Ag2HfI6 (R-3)

This crystal was built from Na2HfI6 (R-3; itself a constructed crystal) by replacing Na by Ag.

Method
The geometry is from r2SCAN+D3(BJ) (our DFT code, 500 eV cutoff) under symmetry constraints. Single-point runs followed with G0W0@PBEsol (VASP).

Computing times, on virtual CPUs of a shared AMD EPYC server
Method | k-points | One run
r2SCAN+D3(BJ) (our DFT code) | 4×4×4 | 63 s on 1 CPU
r2SCAN+D3(BJ) (VASP) | 4×4×4 | not given
r2SCAN (VASP) | 4×4×4 | not given
TASK (GPAW) | 4×4×4 | not given
DD-r2SCANH (our DFT code) | 2×2×2 | 66 s on 1 CPU
G0W0@PBEsol (VASP) | 2×2×2 | not given
evGW0@r2SCAN (VASP) | 2×2×2 | not given
One run is the wall time to compute the 9-atom cell from scratch, at fixed geometry with those k-points, plus any analysis of its bands, orbitals and charges, which differs between methods. One run of DD-r2SCANH (our DFT code) leaves out the run for its permittivity.

The G0W0@PBEsol k-mesh misses a band edge, which was reached by a step of 0.23 eV along the r2SCAN+D3(BJ) bands. Spin-orbit coupling is left out of the properties listed below, though the crystal holds I. The formation energy's elemental references include the I2 molecule.

Structure
The crystal is trigonal (R-3). Its primitive cell in JSON:
{"lattice_angstrom": [[3.6686, 2.1181, 6.7886], [-3.6686, 2.1181, 6.7886], [0.0, -4.2362, 6.7886]], "species": ["Ag", "Ag", "I", "I", "I", "I", "I", "I", "Hf"], "fractional": [[0.6723, 0.6723, 0.6723], [0.3277, 0.3277, 0.3277], [0.2345, 0.6066, 0.9097], [0.7655, 0.3934, 0.0903], [0.6066, 0.9097, 0.2345], [0.3934, 0.0903, 0.7655], [0.9097, 0.2345, 0.6066], [0.0903, 0.7655, 0.3934], [0.0, 0.0, 0.0]]}

Properties
Property | r2SCAN+D3(BJ) | G0W0@PBEsol
Band gap (eV) | 1.71 | 2.54
Formation energy (eV/atom) | −0.931 | n/a
Volume per atom (Å³) | 35.17 | n/a

In r2SCAN+D3(BJ) the gap is indirect; the valence edge is mainly I p and Ag d; the conduction edge is mainly Hf d. The self-consistent evGW0@r2SCAN in the program VASP gives a band gap of 2.96 eV. Local-orbital vdW-DF in the program SIESTA disagrees on the volume per atom, giving 39.86 Å³. The hybrid HSE06+D3 in the program VASP has no result, as it relaxes the crystal to another structure.

Stability
At 0 K, r2SCAN+D3(BJ) finds no imaginary vibration at the zone centre.